Relaxed structures from a DFT study of these cases:
- bis(cyclopentadienyl)ruthenium adsorbed on a full inhibitor layer of butylphosphonic acid (bound by BuPO3H2 → PC4H10O3* + ½ H2; 5.4 per nm²) on bare Cu(111)
- the reaction RuCp2 → C10H9Ru* + H* (by C-H scission; RuCp2 = bis(cyclopentadienyl)ruthenium) at a full inhibitor layer of butylphosphonic acid (bound by BuPO3H2 → PC4H10O3* + ½ H2; 5.4 per nm²) on bare Cu(111)
- the reaction [C4H9O3P]H* + RuCp2 → [C4H9O3P]Ru(C5H5)* + CpH (RuCp2 = bis(cyclopentadienyl)ruthenium) at a full inhibitor layer of butylphosphonic acid (bound by BuPO3H2 → PC4H10O3* + ½ H2; 5.4 per nm²) on bare Cu(111)
- bis(cyclopentadienyl)ruthenium adsorbed on a full inhibitor layer of butylphosphonic acid (bound by BuPO3H2 → PC4H10O3* + ½ H2; 5.4 per nm²), less one molecule per cell, on bare Cu(111)
- the reaction [C4H9O3P]H* + RuCp2 → [C4H9O3P]Ru(C5H5)* + CpH (RuCp2 = bis(cyclopentadienyl)ruthenium) at a full inhibitor layer of butylphosphonic acid (bound by BuPO3H2 → PC4H10O3* + ½ H2; 5.4 per nm²), less one molecule per cell, on bare Cu(111)
- the reaction RuCp2 → C10H9Ru* + H* (by C-H scission; RuCp2 = bis(cyclopentadienyl)ruthenium) at a full inhibitor layer of butylphosphonic acid (bound by BuPO3H2 → PC4H10O3* + ½ H2; 5.4 per nm²), less one molecule per cell, on bare Cu(111)

They can include metastable forms and reference structures, such as a clean host or a free molecule. Learned potentials proposed many of the starting structures, and made any amorphous part.

A slab (C38Cu108H80O21P7Ru), relaxed in r2SCAN+rVV10 with the first 54 atoms held:
255
Lattice="13.0813 0 0 -6.5407 11.3288 0 0 0 32.5" pbc="T T F"
Cu 2.907 0 6
Cu 7.267 0 6
Cu 11.628 0 6
Cu 0.727 1.259 6
Cu 5.087 1.259 6
Cu 9.448 1.259 6
Cu -1.454 2.518 6
Cu 2.907 2.518 6
Cu 7.267 2.518 6
Cu 0.727 3.776 6
Cu 5.087 3.776 6
Cu 9.448 3.776 6
Cu -1.454 5.035 6
Cu 2.907 5.035 6
Cu 7.267 5.035 6
Cu -3.634 6.294 6
Cu 0.727 6.294 6
Cu 5.087 6.294 6
Cu -1.454 7.553 6
Cu 2.907 7.553 6
Cu 7.267 7.553 6
Cu -3.634 8.811 6
Cu 0.727 8.811 6
Cu 5.087 8.811 6
Cu -5.814 10.07 6
Cu -1.453 10.07 6
Cu 2.907 10.07 6
Cu 1.454 0 8.056
Cu 5.814 0 8.056
Cu 10.174 0 8.056
Cu -0.727 1.259 8.056
Cu 3.634 1.259 8.056
Cu 7.994 1.259 8.056
Cu 1.454 2.518 8.056
Cu 5.814 2.518 8.056
Cu 10.174 2.518 8.056
Cu -0.727 3.776 8.056
Cu 3.634 3.776 8.056
Cu 7.994 3.776 8.056
Cu -2.907 5.035 8.056
Cu 1.454 5.035 8.056
Cu 5.814 5.035 8.056
Cu -0.727 6.294 8.056
Cu 3.634 6.294 8.056
Cu 7.994 6.294 8.056
Cu -2.907 7.553 8.056
Cu 1.454 7.553 8.056
Cu 5.814 7.553 8.056
Cu -5.087 8.811 8.056
Cu -0.727 8.811 8.056
Cu 3.634 8.811 8.056
Cu -2.907 10.07 8.056
Cu 1.454 10.07 8.056
Cu 5.814 10.07 8.056
Cu 2.179 1.245 10.117
Cu 6.53 1.24 10.124
Cu 10.897 1.238 10.086
Cu -0.001 2.522 10.089
Cu 4.356 2.507 10.073
Cu 2.18 3.744 10.118
Cu 6.555 3.769 10.076
Cu 10.874 3.763 10.102
Cu 0.028 5.012 10.147
Cu 4.353 5.035 10.087
Cu 8.723 5.01 10.092
Cu -2.186 6.287 10.121
Cu 2.151 6.292 10.109
Cu 6.516 6.28 10.092
Cu 4.355 7.542 10.117
Cu 8.705 7.536 10.085
Cu -2.177 8.771 10.081
Cu 2.185 8.816 10.098
Cu 6.507 8.806 10.145
Cu -4.381 10.052 10.091
Cu -0.006 10.057 10.093
Cu 4.353 10.068 10.139
Cu -2.194 11.306 10.073
Cu 2.159 11.319 10.101
Cu 6.531 11.305 10.091
Cu 8.71 2.508 10.154
Cu -0.02 7.501 10.157
Cu 5.098 3.804 12.033
Cu -1.426 10.019 12.049
Cu 0.732 1.247 12.066
Cu 5.048 1.205 12.079
Cu 9.443 1.268 12.106
Cu -1.459 2.539 12.073
Cu -1.449 5.003 12.092
Cu 2.91 5.034 12.071
Cu 7.263 5.021 12.066
Cu -3.605 6.277 12.1
Cu 2.862 7.554 12.107
Cu 7.242 7.554 12.099
Cu -3.648 8.764 12.067
Cu 0.722 8.778 12.087
Cu 2.866 10.049 12.146
Cu -3.679 11.302 12.102
Cu 5.1 11.317 12.126
Cu 2.937 2.513 12.173
Cu 7.246 2.495 12.159
Cu 0.762 3.719 12.21
Cu 9.464 3.749 12.244
Cu 5.055 6.284 12.159
Cu 5.031 8.803 12.219
Cu 7.27 10.013 12.177
Cu 0.674 11.298 12.168
Cu 0.737 6.266 12.301
Cu -1.451 7.499 12.261
O 8.026 6.05 13.699
O -2.617 10.058 13.683
O 9.715 0.104 13.8
O 12.516 0.926 13.804
O 4.036 1.817 13.857
O 6.171 3.177 13.851
O 1.355 3.491 14.202
H -1.403 4.297 14.245
O 0.991 6.002 14.245
O 5.01 6.189 14.174
O 4.295 8.639 14.221
O -5.729 10.176 14.23
O 0.705 11.232 14.257
O 9.135 3.916 14.391
O -1.922 7.753 14.427
P 4.97 2.701 14.685
P 0.341 0.189 14.795
P 8.614 0.263 14.847
H 1.509 2.068 14.782
H 4.466 4.83 14.798
H 6.78 8.826 14.827
H 8.809 2.549 14.932
P 8.588 5.253 14.888
P 5.002 7.513 14.949
P -2.177 9.194 14.876
P 0.805 4.692 15.021
H -2.812 6.74 15.04
H -0.256 10.318 14.971
O 1.556 1.11 15.148
C -0.941 4.366 15.243
O 4.233 3.964 15.258
O 6.477 7.981 15.287
H 11.397 2.352 15.402
O 8.622 1.696 15.462
O -3.413 6.129 15.606
O -0.902 9.791 15.559
H -1.387 5.243 15.7
H 5.828 0.83 15.804
H 6.498 4.6 15.79
H -4.256 8.64 15.793
H 0.046 7.154 15.91
H 2.312 9.519 15.925
H -3.866 10.335 15.904
C 5.523 1.819 16.138
C -1.252 3.106 16.063
C -3.474 9.336 16.102
C 7.369 5.109 16.197
H 5.751 10.121 16.331
C 2.425 10.553 16.267
H 11.714 0.45 16.421
O 1.44 4.758 16.413
H 7.085 6.15 16.366
H 3.236 6.978 16.449
C 6.071 11.163 16.37
H 6.435 2.329 16.461
H -0.324 2.68 16.463
H 3.49 10.689 16.465
C 4.321 7.062 16.563
H 9.972 3.824 16.737
H 4.659 6.034 16.729
H 3.646 1.168 17.001
C -0.003 7.21 16.989
C 10.859 3.402 17.194
C 4.544 1.72 17.302
H 9.943 1.473 17.42
H 1.953 2.928 17.424
H 8.014 3.427 17.411
H 7.873 0.611 17.511
C 7.801 4.494 17.526
H -1.966 6.249 17.453
H 1.911 8.225 17.475
H 0.642 10.335 17.46
C 1.588 10.878 17.513
H -5.135 11.025 17.465
C 0.399 0.1 17.604
H 4.216 2.722 17.575
H 4.38 8.95 17.633
C -3.154 9.168 17.595
H 0.531 1.176 17.705
C 4.747 7.926 17.749
H 5.839 7.998 17.743
H -1.8 4.181 17.833
C -1.044 6.682 17.804
C 1.012 7.75 17.816
H -2.13 8.828 17.757
H 8.729 4.96 17.873
H -3.976 7.206 17.865
C 10.454 2.209 18.036
H 7.931 8.487 17.964
H -3.215 10.147 18.082
H 5.464 0.016 18.219
H 5.801 4.234 18.267
Ru 0.817 5.592 18.293
C -4.134 8.211 18.267
C 5.23 1.049 18.489
H 11.308 1.716 18.506
C 1.914 3.109 18.496
H 3.621 4.643 18.522
H 6.195 1.544 18.641
C 6.739 4.696 18.596
H 6.544 5.771 18.684
H 9.767 2.501 18.838
H -0.349 2.944 18.819
C 2.295 10.57 18.83
C 2.643 4.37 18.886
H 2.603 9.523 18.864
H 6.464 9.762 18.861
C 6.341 10.845 18.878
H 5.261 11.017 18.888
H 3.219 11.151 18.881
H 2.303 2.22 19.009
C 0.551 3.509 18.988
H 3.2 7.323 19.109
C 4.289 7.367 19.093
H 4.621 6.329 19.171
C -0.663 6.892 19.162
C 0.61 7.551 19.172
H 3.509 0.545 19.715
C 4.463 1.071 19.801
C -4.035 8.206 19.785
H 7.338 3.066 19.897
C 7.147 4.141 19.952
C 2.019 4.954 19.999
H -1.242 6.616 20.029
H 0.486 10.35 20.01
C 1.439 10.884 20.049
H 7.752 0.622 20.105
H 4.253 2.093 20.126
C 0.695 4.403 20.075
H 1.154 7.863 20.052
H -3.012 8.015 20.113
C 0.411 0.077 20.154
H 8.403 7.442 20.229
H -4.331 9.172 20.202
H -5.043 11.301 20.151
H 0.189 1.14 20.269
H 8.064 4.62 20.307
C 4.801 8.134 20.305
H 5.894 8.125 20.347
H 4.482 9.178 20.288
H 5.035 0.58 20.592
H 6.371 4.302 20.704
H 2.428 5.712 20.65
H -0.048 4.644 20.821
H 1.948 10.604 20.975
H 6.572 10.885 21.037
H 4.435 7.687 21.233

A slab (C33Cu108H74O21P7Ru), relaxed in r2SCAN+rVV10 with the first 54 atoms held:
244
Lattice="13.0813 0 0 -6.5407 11.3288 0 0 0 32.5" pbc="T T F"
Cu 2.907 0 6
Cu 7.267 0 6
Cu 11.628 0 6
Cu 0.727 1.259 6
Cu 5.087 1.259 6
Cu 9.448 1.259 6
Cu -1.454 2.518 6
Cu 2.907 2.518 6
Cu 7.267 2.518 6
Cu 0.727 3.776 6
Cu 5.087 3.776 6
Cu 9.448 3.776 6
Cu -1.454 5.035 6
Cu 2.907 5.035 6
Cu 7.267 5.035 6
Cu -3.634 6.294 6
Cu 0.727 6.294 6
Cu 5.087 6.294 6
Cu -1.454 7.553 6
Cu 2.907 7.553 6
Cu 7.267 7.553 6
Cu -3.634 8.811 6
Cu 0.727 8.811 6
Cu 5.087 8.811 6
Cu -5.814 10.07 6
Cu -1.453 10.07 6
Cu 2.907 10.07 6
Cu 1.454 0 8.056
Cu 5.814 0 8.056
Cu 10.174 0 8.056
Cu -0.727 1.259 8.056
Cu 3.634 1.259 8.056
Cu 7.994 1.259 8.056
Cu 1.454 2.518 8.056
Cu 5.814 2.518 8.056
Cu 10.174 2.518 8.056
Cu -0.727 3.776 8.056
Cu 3.634 3.776 8.056
Cu 7.994 3.776 8.056
Cu -2.907 5.035 8.056
Cu 1.454 5.035 8.056
Cu 5.814 5.035 8.056
Cu -0.727 6.294 8.056
Cu 3.634 6.294 8.056
Cu 7.994 6.294 8.056
Cu -2.907 7.553 8.056
Cu 1.454 7.553 8.056
Cu 5.814 7.553 8.056
Cu -5.087 8.811 8.056
Cu -0.727 8.811 8.056
Cu 3.634 8.811 8.056
Cu -2.907 10.07 8.056
Cu 1.454 10.07 8.056
Cu 5.814 10.07 8.056
Cu 2.177 1.245 10.12
Cu 6.528 1.242 10.127
Cu 10.889 1.238 10.089
Cu -0.006 2.518 10.082
Cu 4.352 2.502 10.071
Cu 2.186 3.745 10.114
Cu 6.561 3.766 10.076
Cu 10.876 3.761 10.102
Cu 0.032 5.014 10.138
Cu 4.353 5.036 10.077
Cu 8.728 5.007 10.092
Cu -2.182 6.289 10.118
Cu 2.157 6.293 10.108
Cu 6.526 6.276 10.081
Cu 4.355 7.544 10.112
Cu 8.71 7.538 10.084
Cu -2.179 8.77 10.084
Cu 2.182 8.818 10.105
Cu 6.503 8.806 10.141
Cu -4.387 10.051 10.095
Cu -0.009 10.059 10.1
Cu 4.345 10.064 10.146
Cu -2.198 11.304 10.074
Cu 2.155 11.318 10.112
Cu 6.527 11.303 10.089
Cu 8.71 2.502 10.164
Cu -0.016 7.503 10.161
Cu 5.102 3.797 12.012
Cu 0.726 1.241 12.063
Cu 5.041 1.206 12.08
Cu 9.439 1.249 12.131
Cu -1.459 2.533 12.076
Cu -1.434 5.006 12.085
Cu 2.922 5.037 12.073
Cu 7.275 5.021 12.072
Cu -3.59 6.276 12.092
Cu 5.073 6.284 12.12
Cu 2.868 7.562 12.108
Cu 7.245 7.554 12.082
Cu -3.659 8.76 12.075
Cu 0.719 8.784 12.098
Cu -1.439 10.021 12.054
Cu -3.692 11.312 12.106
Cu 5.083 11.316 12.118
Cu 2.935 2.515 12.186
Cu 7.243 2.499 12.17
Cu 0.759 3.715 12.173
Cu 9.477 3.738 12.236
Cu 5.025 8.804 12.227
Cu 7.249 10.015 12.182
Cu 2.856 10.056 12.177
Cu 0.66 11.299 12.182
Cu 0.751 6.264 12.299
Cu -1.435 7.503 12.265
O -2.808 9.981 13.639
O 8.118 6.057 13.702
O 12.471 0.977 13.787
O 9.641 0.074 13.874
O 4.105 1.766 13.862
O 6.274 3.101 13.907
O 5.202 6.19 14.105
O 1.434 3.392 14.155
H -1.242 4.177 14.248
O 1.247 5.93 14.218
O 4.335 8.58 14.23
O -5.853 10.171 14.247
O 7.156 0.075 14.276
O 9.219 3.892 14.353
O -1.834 7.809 14.439
H 4.614 4.896 14.608
P 4.995 2.724 14.663
P 0.228 0.19 14.801
H 1.506 1.988 14.806
P 8.537 0.307 14.905
P 8.706 5.237 14.861
H 6.789 8.825 14.921
P -2.249 9.224 14.86
H -0.399 10.538 14.904
H 8.831 2.552 14.973
O 4.216 4.044 14.993
P 0.976 4.627 14.969
H -2.689 6.731 14.994
P 5.069 7.466 14.95
O 1.469 1.052 15.215
C -0.787 4.406 15.224
O 6.493 7.986 15.397
O 8.661 1.729 15.545
H -1.206 5.358 15.536
O -1.057 10.006 15.485
O -3.25 6.076 15.554
H -4.243 9.904 15.836
H 10.961 2.887 15.943
H 6.668 4.547 15.859
H 0.301 7.79 15.95
H 2.095 9.555 16.015
H 5.577 0.957 16.121
H -0.426 2.485 16.142
H -3.97 8.208 16.128
C -1.146 3.3 16.22
C 7.553 5.07 16.218
C -3.49 9.188 16.163
H 5.415 10.203 16.218
C 5.332 2.008 16.272
H 3.233 6.821 16.306
C 2.211 10.59 16.346
C 5.855 11.198 16.325
H 11.568 0.582 16.371
O 1.58 4.624 16.394
H 7.259 6.098 16.451
C 4.314 6.867 16.476
H 4.622 5.82 16.553
H 3.259 10.708 16.63
H 6.235 2.496 16.655
H 3.305 1.602 16.891
C 0.231 7.603 17.012
H -1.867 6.836 17.226
C 4.176 2.154 17.262
H 3.86 3.201 17.318
H 8.329 3.34 17.252
H 7.456 0.636 17.426
C 8.145 4.399 17.456
H 0.413 10.295 17.515
H -5.437 10.743 17.466
C 1.292 10.944 17.531
C -3.007 9.519 17.583
C -6.374 11.292 17.594
H 0.466 1.006 17.745
C -1.233 3.755 17.669
H -1.794 4.688 17.722
H 9.115 4.848 17.692
C -0.925 7.083 17.693
H -1.938 9.322 17.694
Ru 0.658 5.743 17.82
C 4.683 7.578 17.77
H 5.765 7.747 17.79
H 2.263 8.107 17.797
H 4.231 8.577 17.809
H -3.124 10.593 17.752
C 1.273 7.733 17.981
H -0.201 3.918 18.088
H 10.202 2.494 18.238
H 6.231 4.166 18.398
H -3.65 7.675 18.485
H 4.881 0.61 18.592
H 11.78 1.82 18.645
C 11.203 2.74 18.601
H -4.834 8.956 18.591
C 4.556 1.655 18.651
C 7.228 4.54 18.662
C -3.759 8.752 18.665
H 5.924 9.671 18.756
C 5.975 10.759 18.823
H 4.935 11.102 18.807
H 7.102 5.605 18.891
H 3.233 6.474 18.929
C 1.99 10.845 18.885
H 9.271 0.322 18.962
H 5.424 2.217 19.015
H 4.848 5.832 18.997
C 4.285 6.769 19.003
H 2.557 9.911 18.951
C -0.605 6.919 19.083
H 2.534 1.228 19.294
C 0.753 7.3 19.256
C 3.406 1.789 19.638
H 11.11 3.129 19.617
H 7.891 2.741 19.673
H 3.102 2.835 19.739
H -1.259 6.521 19.844
C 7.75 3.804 19.887
H 6.985 0.532 20.021
H 0.288 10.107 19.999
C 1.01 10.927 20.047
C -3.249 9.103 20.056
C 6.625 11.153 20.141
H 8.717 4.205 20.2
H 1.312 7.246 20.179
H -2.192 8.844 20.155
H -3.334 10.176 20.244
H -5.431 10.786 20.199
H 0.119 0.911 20.259
C 4.538 7.516 20.305
H 3.973 8.453 20.341
H 5.596 7.773 20.411
H 3.672 1.422 20.632
H 7.063 3.886 20.732
H -3.801 8.581 20.84
H 6.077 10.741 20.991
H 1.521 10.871 21.011
H 4.254 6.919 21.174
